Relaxed structures from a DFT study of Co on B's site in BN (F-43m)

They can include metastable forms and reference structures, such as a clean host or a free molecule. Learned potentials proposed many of the starting structures, and made any amorphous part.

A periodic cell (B127CoN128, charge +1, net moment 1 μB), relaxed in HSE06:
256
Lattice="-7.1926 7.1926 7.1926 7.1926 -7.1926 7.1926 7.1926 7.1926 -7.1926" pbc="T T T"
N 6.291 6.291 -4.495
B 3.597 3.597 -3.597
B 5.389 5.389 -3.59
N 4.502 2.701 -2.7
N 8.09 2.695 -2.695
N 2.701 4.503 -2.7
N 6.294 4.496 -2.697
N 4.495 6.295 -2.697
N 2.695 8.091 -2.695
B 3.615 1.81 -1.802
B 7.192 1.797 -1.796
B 10.779 1.803 -1.803
B 1.809 3.615 -1.802
B 5.399 3.6 -1.796
B 8.987 3.597 -1.798
B 3.6 5.399 -1.796
B 7.192 5.395 -1.797
B 1.797 7.192 -1.796
B 5.395 7.193 -1.797
B 3.597 8.988 -1.798
B 1.802 10.779 -1.803
N 1.045 1.045 -0.983
N 4.499 0.902 -0.9
N 8.091 0.899 -0.899
N 2.735 2.735 -0.901
N 6.295 2.699 -0.899
N 9.887 2.699 -0.9
N 0.901 4.5 -0.9
N 4.507 4.507 -0.898
N 8.091 4.497 -0.9
N 2.698 6.295 -0.899
N 6.296 6.296 -0.899
N 0.899 8.091 -0.899
N 4.497 8.091 -0.9
N 2.699 9.887 -0.9
B 3.608 0.004 0.002
B 7.192 0 0
B 5.399 1.801 0.001
B 8.987 1.799 -0.001
B 1.858 1.858 0.001
B 0.003 3.609 0.002
B 3.617 3.618 0.001
B 7.193 3.598 0.001
B 1.801 5.4 0.001
B 5.4 5.401 0.001
B 0 7.193 0
B 3.598 7.194 0.001
B 1.799 8.987 -0.001
N 4.498 -0.899 0.899
N 8.09 -0.899 0.898
N 2.709 0.907 0.9
N 6.295 0.899 0.898
N 9.887 0.899 0.899
N 0.907 2.709 0.9
N 4.502 2.702 0.9
N 8.092 2.698 0.899
N -0.9 4.498 0.899
N 2.702 4.502 0.9
N 6.296 4.498 0.9
N 0.898 6.295 0.898
N 4.498 6.296 0.901
N -0.899 8.09 0.898
N 2.698 8.092 0.899
N 0.899 9.887 0.899
N 0.98 -0.98 0.983
N -0.98 0.98 0.983
B 3.607 -1.801 1.8
B 7.191 -1.796 1.796
B 1.832 0.012 1.826
B 5.398 0.001 1.799
B 8.987 -0.001 1.799
B 12.553 -0.012 1.826
B 0.012 1.832 1.826
B 3.608 1.805 1.803
B 7.193 1.796 1.796
B 10.777 1.8 1.8
B -1.801 3.608 1.8
B 1.805 3.609 1.803
B 5.398 3.597 1.797
B 8.989 3.597 1.797
B 0.001 5.398 1.799
B 3.597 5.399 1.797
B 7.194 5.395 1.798
B -1.796 7.192 1.796
B 1.795 7.193 1.796
B 5.395 7.194 1.798
B -0.001 8.987 1.799
B 3.597 8.989 1.797
B 1.8 10.778 1.8
B -0.013 12.553 1.826
N 4.497 -2.698 2.698
N 8.09 -2.692 2.693
N 2.711 -0.9 2.708
N 6.293 -0.898 2.697
N 9.886 -0.899 2.698
N 0.901 0.901 2.697
N 4.499 0.899 2.698
N 8.091 0.898 2.697
N 11.674 0.9 2.708
N -0.901 2.711 2.708
N 2.699 2.699 2.698
N 6.295 2.692 2.693
N 9.888 2.698 2.698
N -2.698 4.497 2.698
N 0.899 4.499 2.698
N 4.493 4.494 2.694
N 8.092 4.495 2.699
N -0.899 6.294 2.697
N 2.692 6.295 2.693
N 6.293 6.293 2.701
N -2.693 8.09 2.693
N 0.898 8.092 2.697
N 4.495 8.092 2.699
N -0.9 9.886 2.698
N 2.698 9.888 2.698
N 0.9 11.674 2.708
B 3.595 -3.596 3.596
B 7.191 -3.583 3.585
B 1.8 -1.801 3.604
B 5.395 -1.795 3.596
B 8.988 -1.795 3.596
B 0 0 3.601
B 3.606 0.003 3.605
B 7.192 0 3.596
B 10.779 -0.003 3.605
B -1.801 1.801 3.604
B 1.803 1.803 3.602
B 5.396 1.795 3.596
B 8.989 1.795 3.596
B -3.596 3.595 3.596
B 0.003 3.606 3.605
B 3.595 3.595 3.596
B 7.193 3.583 3.585
B -1.795 5.396 3.596
B 1.795 5.397 3.596
B 5.388 5.388 3.585
B -3.583 7.192 3.585
B 0 7.193 3.596
B 3.583 7.194 3.585
B -1.795 8.988 3.596
B 1.795 8.99 3.596
B -0.003 10.779 3.605
N 4.494 -4.494 4.496
N 8.099 -4.471 4.476
N 2.697 -2.697 4.496
N 6.293 -2.694 4.494
N 0.899 -0.899 4.494
N 4.497 -0.898 4.498
N 8.091 -0.898 4.496
N -0.899 0.899 4.494
N 2.697 0.898 4.496
N 6.294 0.898 4.496
N -2.698 2.697 4.496
N 0.898 2.697 4.496
N 4.491 2.69 4.493
N 8.092 2.694 4.494
N -4.495 4.494 4.496
N -0.898 4.498 4.498
N 2.69 4.491 4.493
N 6.286 4.471 4.476
N -2.694 6.293 4.494
N 0.898 6.294 4.496
N 4.471 6.286 4.476
N -4.472 8.099 4.476
N -0.899 8.091 4.496
N 2.693 8.092 4.494
B 7.202 -5.347 5.365
B 5.39 -3.587 5.39
B 3.595 -1.795 5.395
B 7.192 -1.794 5.394
B 1.797 0 5.396
B 5.395 0 5.396
B 0 1.797 5.396
B 3.592 1.793 5.396
B 7.193 1.794 5.394
B -1.796 3.596 5.395
B 1.793 3.593 5.396
B 5.383 3.577 5.391
B 7.183 5.346 5.365
B -3.587 5.39 5.39
B 0 5.396 5.396
B 3.577 5.383 5.391
B -5.347 7.202 5.365
B -1.794 7.192 5.394
B 1.794 7.193 5.394
B 5.346 7.183 5.365
N 6.147 6.147 6.209
N 6.295 -4.488 6.293
N 4.493 -2.694 6.293
N 2.695 -0.899 6.293
N 6.293 -0.899 6.294
N 0.896 0.896 6.293
N 4.493 0.897 6.294
N -0.899 2.696 6.293
N 2.685 2.686 6.294
N 6.291 2.693 6.293
N -2.695 4.493 6.293
N 0.897 4.494 6.294
N 4.457 4.457 6.292
N 8.09 4.488 6.293
N -4.489 6.295 6.293
N -0.899 6.294 6.294
N 2.693 6.291 6.293
N 4.488 8.09 6.293
B 5.36 -5.36 7.183
B 3.585 -3.586 7.189
B 1.795 -1.796 7.192
B 5.393 -1.795 7.192
B 0 0 7.193
B 3.594 -0.001 7.193
B -1.796 1.796 7.192
B 1.792 1.792 7.194
B 5.391 1.793 7.194
B -3.586 3.586 7.189
B -0.001 3.595 7.193
B 3.574 3.575 7.194
B 7.189 3.584 7.194
B 5.334 5.334 7.194
B -5.361 5.36 7.183
B -1.795 5.393 7.192
B 1.793 5.392 7.194
B 3.584 7.189 7.194
N 4.482 -4.482 8.093
N 2.694 -2.694 8.091
N 0.898 -0.898 8.093
N 4.494 -0.899 8.092
N -0.899 0.898 8.093
N 2.694 0.896 8.093
N -2.694 2.694 8.091
N 0.896 2.695 8.093
N 4.49 2.69 8.093
N -4.482 4.482 8.093
N -0.9 4.495 8.092
N 2.69 4.49 8.093
N 6.285 4.483 8.093
N 4.483 6.286 8.093
B 3.595 -1.797 8.99
B 1.797 -0.001 8.991
B -0.002 1.798 8.991
B 3.595 1.794 8.99
B -1.797 3.595 8.99
B 1.793 3.596 8.99
B 5.387 3.584 8.996
B 3.584 5.387 8.996
N 2.697 -0.9 9.891
N 0.899 0.899 9.893
N -0.9 2.697 9.891
N 2.698 2.699 9.887
N 4.493 4.493 9.89
B 1.801 -1.802 10.788
B 0 0 10.789
B -1.802 1.801 10.788
B 1.804 1.804 10.777
N 0.895 -0.895 11.699
N -0.896 0.895 11.699
Co -0.001 0 14.311

A periodic cell (B127CoN128, net moment 4 μB), relaxed in r2SCAN:
256
Lattice="-7.2192 7.2192 7.2192 7.2192 -7.2192 7.2192 7.2192 7.2192 -7.2192" pbc="T T T"
B 7.236 5.386 -5.386
N 4.513 4.514 -4.514
N 8.128 4.486 -4.486
N 6.318 6.32 -4.51
B 3.614 3.614 -3.614
B 7.222 3.599 -3.599
B 5.415 5.416 -3.609
B 5.404 9.031 -3.596
N 4.521 2.713 -2.713
N 8.121 2.701 -2.7
N 2.712 4.519 -2.712
N 6.319 4.513 -2.706
N 4.511 6.319 -2.705
N 2.697 8.122 -2.698
B 3.626 1.814 -1.814
B 7.22 1.802 -1.802
B 10.824 1.804 -1.804
B 1.814 3.623 -1.812
B 5.419 3.614 -1.805
B 9.023 3.607 -1.801
B 3.613 5.419 -1.805
B 7.22 5.415 -1.804
B 1.8 7.22 -1.8
B 5.414 7.22 -1.804
B 3.606 9.024 -1.8
B 1.804 10.828 -1.803
N 1.048 1.03 -1.03
N 4.517 0.905 -0.905
N 8.12 0.901 -0.901
N 11.721 0.902 -0.902
N 2.741 2.739 -0.908
N 6.318 2.708 -0.902
N 9.922 2.709 -0.901
N 0.904 4.514 -0.904
N 4.521 4.521 -0.903
N 8.12 4.513 -0.902
N 2.707 6.317 -0.902
N 6.318 6.319 -0.902
N 0.9 8.122 -0.9
N 4.512 8.121 -0.901
N 2.708 9.924 -0.9
N 0.901 11.729 -0.899
Co 0 0 0
B 3.616 0 0
B 7.219 0 0
B 10.821 0 0
B 1.844 1.84 -0.018
B 5.417 1.806 -0.001
B 9.021 1.806 0.001
B 12.593 1.839 0.018
B 0 3.612 0
B 3.624 3.623 -0.003
B 7.219 3.611 0
B 10.813 3.623 0.003
B 1.805 5.415 -0.001
B 5.418 5.419 -0.001
B 0 7.219 0
B 3.609 7.219 0
B 1.805 9.023 0.001
B 0 10.827 0
N 4.517 -0.905 0.905
N 8.12 -0.901 0.901
N 11.721 -0.902 0.902
N 2.717 0.902 0.902
N 6.317 0.901 0.901
N 9.921 0.905 0.905
N 0.901 2.709 0.9
N 4.516 2.709 0.901
N 8.12 2.708 0.903
N 11.697 2.739 0.908
N -0.905 4.514 0.904
N 2.708 4.514 0.901
N 6.317 4.513 0.902
N 0.9 6.317 0.9
N 4.512 6.317 0.902
N -0.901 8.122 0.9
N 2.707 8.121 0.902
N 0.904 9.925 0.904
N 1.048 -1.03 1.03
N 13.389 1.03 1.03
B 3.627 -1.814 1.814
B 7.22 -1.802 1.802
B 10.824 -1.805 1.805
B 1.844 -0.018 1.84
B 5.417 -0.001 1.806
B 9.021 0.001 1.806
B 12.593 0.018 1.84
B -0.018 1.833 1.834
B 3.614 1.804 1.805
B 7.218 1.802 1.802
B 10.811 1.814 1.814
B 1.804 3.61 1.804
B 5.415 3.607 1.801
B 9.018 3.614 1.806
B -0.001 5.415 1.804
B 3.606 5.414 1.801
B 7.218 5.415 1.804
B -1.801 7.22 1.801
B 1.8 7.218 1.801
B 5.414 7.218 1.804
B 0.001 9.023 1.804
B 3.613 9.02 1.805
B -1.805 10.828 1.804
B 1.814 10.815 1.812
N 4.521 -2.713 2.713
N 8.121 -2.701 2.701
N 2.741 -0.908 2.739
N 6.318 -0.902 2.708
N 9.922 -0.901 2.709
N 0.901 0.899 2.71
N 4.516 0.901 2.709
N 8.12 0.902 2.708
N 11.697 0.908 2.739
N -0.91 2.734 2.734
N 2.705 2.705 2.705
N 6.317 2.701 2.701
N 9.917 2.713 2.713
N -2.713 4.519 2.712
N 0.9 4.513 2.707
N 4.507 4.507 2.7
N 8.119 4.513 2.706
N -0.902 6.317 2.706
N 2.697 6.316 2.698
N 6.314 6.315 2.706
N -2.698 8.122 2.698
N 0.901 8.121 2.706
N 4.511 8.12 2.705
N -0.9 9.925 2.707
N 2.712 9.919 2.712
B 3.614 -3.614 3.614
B 7.222 -3.599 3.599
B 1.814 -1.812 3.623
B 5.419 -1.806 3.614
B 9.023 -1.801 3.607
B 0 0 3.612
B 3.624 -0.003 3.624
B 7.219 0 3.611
B 10.813 0.003 3.624
B 1.804 1.804 3.611
B 5.415 1.801 3.607
B 9.018 1.806 3.614
B -3.614 3.614 3.614
B -0.004 3.621 3.621
B 3.605 3.605 3.606
B 7.216 3.599 3.599
B -1.805 5.418 3.612
B 1.799 5.414 3.606
B 5.404 5.407 3.596
B -3.595 7.222 3.596
B 0 7.219 3.609
B 3.594 7.216 3.596
B -1.8 9.025 3.606
B 1.804 9.02 3.612
N 4.513 -4.515 4.515
N 8.128 -4.486 4.486
N 2.712 -2.712 4.52
N 6.319 -2.706 4.513
N 0.904 -0.904 4.514
N 4.521 -0.903 4.521
N 8.12 -0.902 4.513
N -0.905 0.904 4.514
N 2.708 0.9 4.514
N 6.317 0.902 4.513
N -2.713 2.712 4.52
N 0.9 2.707 4.513
N 4.507 2.7 4.508
N 8.119 2.706 4.513
N -4.514 4.514 4.515
N -0.903 4.519 4.519
N 2.698 4.506 4.507
N 6.31 4.486 4.486
N -2.703 6.318 4.511
N 0.9 6.317 4.511
N 4.478 6.312 4.481
N -4.478 8.127 4.481
N -0.901 8.122 4.511
N 2.702 8.12 4.511
N 6.318 8.119 4.51
B 7.236 -5.386 5.386
B 5.415 -3.609 5.416
B 3.613 -1.805 5.419
B 7.22 -1.804 5.415
B 1.805 -0.001 5.415
B 5.418 -0.001 5.419
B -0.001 1.804 5.415
B 3.606 1.8 5.414
B 7.218 1.804 5.415
B -1.805 3.612 5.418
B 1.799 3.605 5.414
B 5.404 3.596 5.407
B -3.605 5.415 5.415
B -0.001 5.417 5.417
B 3.592 5.405 5.406
B 7.202 5.386 5.386
B -5.375 7.237 5.38
B -1.803 7.22 5.414
B 1.802 7.218 5.414
B 5.374 7.201 5.38
N 6.17 6.189 6.19
N 6.318 -4.51 6.32
N 4.511 -2.705 6.319
N 2.707 -0.902 6.318
N 6.318 -0.902 6.319
N 0.9 0.9 6.317
N 4.512 0.902 6.318
N -0.902 2.706 6.317
N 2.697 2.698 6.317
N 6.314 2.705 6.316
N -2.703 4.51 6.318
N 0.9 4.511 6.317
N 4.478 4.481 6.312
N -4.502 6.317 6.317
N -0.902 6.318 6.318
N 2.702 6.315 6.315
B 1.8 -1.801 7.22
B 5.414 -1.804 7.22
B 0 0 7.219
B 3.609 0 7.219
B -1.801 1.801 7.22
B 1.8 1.801 7.218
B 5.414 1.804 7.219
B -3.595 3.596 7.222
B 0 3.609 7.219
B 3.594 3.596 7.216
B -5.375 5.379 7.237
B -1.802 5.414 7.22
B 1.802 5.414 7.219
B 5.374 5.379 7.202
N 2.697 -2.698 8.122
N 0.9 -0.9 8.122
N 4.512 -0.902 8.121
N -0.901 0.9 8.122
N 2.707 0.902 8.121
N -2.698 2.698 8.122
N 0.901 2.706 8.121
N 4.511 2.705 8.12
N -4.478 4.48 8.127
N -0.901 4.511 8.122
N 2.702 4.51 8.12
N 6.318 4.51 8.119
B 5.404 -3.596 9.031
B 3.606 -1.8 9.024
B 1.805 0.001 9.023
B 0.001 1.804 9.024
B 3.613 1.805 9.02
B -1.8 3.605 9.025
B 1.804 3.612 9.02
N 2.708 -0.9 9.925
N 0.904 0.904 9.925
N -0.901 2.707 9.926
N 2.712 2.712 9.919
B 1.804 -1.804 10.828
B 0 0 10.827
B -1.805 1.804 10.828
B 1.814 1.812 10.815
N 0.901 -0.899 11.729

A periodic cell (B127CoN128, net moment 4 μB), relaxed in HSE06:
256
Lattice="-7.1926 7.1926 7.1926 7.1926 -7.1926 7.1926 7.1926 7.1926 -7.1926" pbc="T T T"
B 7.21 5.363 -5.363
N 4.496 4.498 -4.498
N 8.098 4.468 -4.468
N 6.294 6.296 -4.493
B 3.6 3.6 -3.6
B 7.195 3.585 -3.585
B 5.394 5.396 -3.595
B 5.384 8.998 -3.583
N 4.504 2.703 -2.703
N 8.091 2.69 -2.69
N 2.702 4.503 -2.702
N 6.295 4.496 -2.696
N 4.494 6.295 -2.695
N 2.687 8.092 -2.688
B 3.613 1.807 -1.807
B 7.193 1.795 -1.795
B 10.784 1.798 -1.798
B 1.807 3.61 -1.805
B 5.399 3.6 -1.799
B 8.99 3.594 -1.794
B 3.599 5.399 -1.798
B 7.193 5.395 -1.797
B 1.794 7.193 -1.794
B 5.394 7.193 -1.797
B 3.592 8.991 -1.794
B 1.797 10.788 -1.797
N 1.044 1.027 -1.027
N 4.5 0.901 -0.901
N 8.09 0.898 -0.898
N 11.678 0.899 -0.899
N 2.731 2.729 -0.904
N 6.294 2.698 -0.899
N 9.885 2.699 -0.897
N 0.901 4.497 -0.9
N 4.504 4.505 -0.899
N 8.09 4.496 -0.898
N 2.697 6.294 -0.898
N 6.295 6.296 -0.899
N 0.897 8.092 -0.897
N 4.495 8.091 -0.898
N 2.698 9.888 -0.897
N 0.897 11.686 -0.896
Co -0.001 0 0
B 3.603 0 0
B 7.192 0 0
B 10.781 0 0
B 1.839 1.835 -0.017
B 5.397 1.799 -0.001
B 8.988 1.799 0.001
B 12.545 1.835 0.018
B -0.001 3.599 0
B 3.611 3.611 -0.003
B 7.192 3.597 0
B 10.773 3.611 0.003
B 1.798 5.395 -0.001
B 5.398 5.399 -0.001
B -0.001 7.193 0
B 3.596 7.193 0
B 1.798 8.99 0.001
B -0.001 10.787 0
N 4.5 -0.901 0.901
N 8.09 -0.898 0.898
N 11.678 -0.899 0.899
N 2.706 0.899 0.899
N 6.294 0.898 0.898
N 9.884 0.901 0.901
N 0.897 2.699 0.897
N 4.499 2.699 0.898
N 8.09 2.698 0.899
N 11.653 2.729 0.905
N -0.902 4.497 0.901
N 2.698 4.497 0.897
N 6.294 4.496 0.899
N 0.897 6.294 0.897
N 4.495 6.294 0.899
N -0.898 8.092 0.897
N 2.697 8.091 0.899
N 0.901 9.888 0.901
N 1.044 -1.027 1.027
N 13.341 1.027 1.027
B 3.613 -1.807 1.807
B 7.193 -1.795 1.796
B 10.784 -1.798 1.798
B 1.839 -0.018 1.835
B 5.397 -0.001 1.799
B 8.988 0.001 1.799
B 12.545 0.018 1.835
B -0.018 1.829 1.829
B 3.601 1.798 1.798
B 7.191 1.795 1.796
B 10.772 1.807 1.807
B 1.797 3.597 1.797
B 5.395 3.594 1.795
B 8.985 3.6 1.799
B -0.002 5.395 1.798
B 3.592 5.394 1.794
B 7.191 5.395 1.798
B -1.795 7.193 1.794
B 1.794 7.192 1.794
B 5.394 7.192 1.797
B 0 8.99 1.798
B 3.599 8.987 1.798
B -1.798 10.788 1.797
B 1.807 10.775 1.806
N 4.504 -2.703 2.703
N 8.091 -2.69 2.691
N 2.731 -0.904 2.729
N 6.294 -0.899 2.698
N 9.885 -0.898 2.699
N 0.897 0.896 2.7
N 4.499 0.898 2.699
N 8.09 0.899 2.698
N 11.653 0.904 2.729
N -0.906 2.724 2.725
N 2.695 2.695 2.695
N 6.293 2.69 2.691
N 9.88 2.703 2.703
N -2.703 4.503 2.702
N 0.896 4.497 2.697
N 4.49 4.491 2.69
N 8.089 4.496 2.696
N -0.899 6.294 2.696
N 2.687 6.293 2.688
N 6.291 6.292 2.696
N -2.688 8.092 2.688
N 0.898 8.091 2.696
N 4.494 8.09 2.695
N -0.897 9.889 2.697
N 2.702 9.882 2.702
B 3.6 -3.6 3.601
B 7.195 -3.585 3.585
B 1.807 -1.805 3.61
B 5.399 -1.799 3.601
B 8.99 -1.795 3.594
B -0.001 0 3.599
B 3.611 -0.003 3.611
B 7.192 0 3.597
B 10.773 0.003 3.611
B 1.797 1.797 3.598
B 5.395 1.795 3.594
B 8.985 1.799 3.601
B -3.601 3.6 3.601
B -0.004 3.608 3.608
B 3.592 3.592 3.593
B 7.189 3.585 3.585
B -1.798 5.398 3.599
B 1.793 5.394 3.592
B 5.384 5.387 3.583
B -3.581 7.195 3.582
B -0.001 7.193 3.596
B 3.58 7.19 3.582
B -1.794 8.991 3.592
B 1.797 8.987 3.599
N 4.496 -4.498 4.498
N 8.098 -4.468 4.469
N 2.702 -2.702 4.503
N 6.295 -2.696 4.496
N 0.901 -0.901 4.497
N 4.504 -0.899 4.505
N 8.09 -0.899 4.497
N -0.902 0.901 4.497
N 2.698 0.897 4.498
N 6.294 0.899 4.497
N -2.703 2.702 4.503
N 0.896 2.697 4.497
N 4.49 2.69 4.491
N 8.089 2.696 4.496
N -4.498 4.498 4.498
N -0.9 4.502 4.503
N 2.687 4.49 4.49
N 6.286 4.468 4.469
N -2.694 6.295 4.494
N 0.897 6.294 4.495
N 4.461 6.288 4.464
N -4.462 8.097 4.464
N -0.898 8.092 4.495
N 2.692 8.09 4.494
N 6.294 8.089 4.493
B 7.21 -5.363 5.364
B 5.394 -3.595 5.396
B 3.599 -1.798 5.399
B 7.193 -1.797 5.395
B 1.798 -0.001 5.396
B 5.398 -0.001 5.399
B -0.002 1.798 5.395
B 3.592 1.794 5.395
B 7.191 1.797 5.395
B -1.798 3.599 5.398
B 1.793 3.592 5.394
B 5.384 3.583 5.387
B -3.592 5.395 5.395
B -0.001 5.397 5.397
B 3.579 5.386 5.386
B 7.174 5.363 5.364
B -5.354 7.21 5.358
B -1.796 7.193 5.394
B 1.795 7.192 5.394
B 5.353 7.175 5.358
N 6.148 6.166 6.166
N 6.294 -4.493 6.296
N 4.494 -2.695 6.296
N 2.697 -0.898 6.294
N 6.295 -0.899 6.296
N 0.897 0.897 6.294
N 4.495 0.898 6.294
N -0.899 2.696 6.294
N 2.687 2.688 6.293
N 6.291 2.696 6.292
N -2.694 4.494 6.295
N 0.897 4.495 6.294
N 4.461 4.464 6.288
N -4.486 6.294 6.294
N -0.899 6.295 6.295
N 2.692 6.291 6.292
B 1.794 -1.794 7.194
B 5.394 -1.797 7.194
B -0.001 0 7.193
B 3.596 0 7.193
B -1.795 1.794 7.194
B 1.794 1.794 7.192
B 5.394 1.797 7.192
B -3.581 3.582 7.196
B -0.001 3.595 7.193
B 3.58 3.582 7.19
B -5.354 5.358 7.21
B -1.796 5.394 7.194
B 1.795 5.394 7.192
B 5.353 5.358 7.175
N 2.687 -2.688 8.092
N 0.897 -0.897 8.092
N 4.495 -0.898 8.091
N -0.898 0.897 8.092
N 2.697 0.898 8.091
N -2.688 2.688 8.092
N 0.898 2.696 8.091
N 4.494 2.695 8.09
N -4.462 4.464 8.097
N -0.898 4.495 8.092
N 2.692 4.494 8.091
N 6.294 4.493 8.089
B 5.384 -3.583 8.998
B 3.592 -1.794 8.991
B 1.798 0.001 8.99
B 0 1.798 8.99
B 3.599 1.798 8.987
B -1.794 3.592 8.992
B 1.797 3.599 8.987
N 2.698 -0.897 9.888
N 0.901 0.901 9.888
N -0.897 2.697 9.889
N 2.702 2.702 9.883
B 1.797 -1.797 10.788
B -0.001 0 10.787
B -1.798 1.797 10.788
B 1.807 1.805 10.776
N 0.897 -0.896 11.686
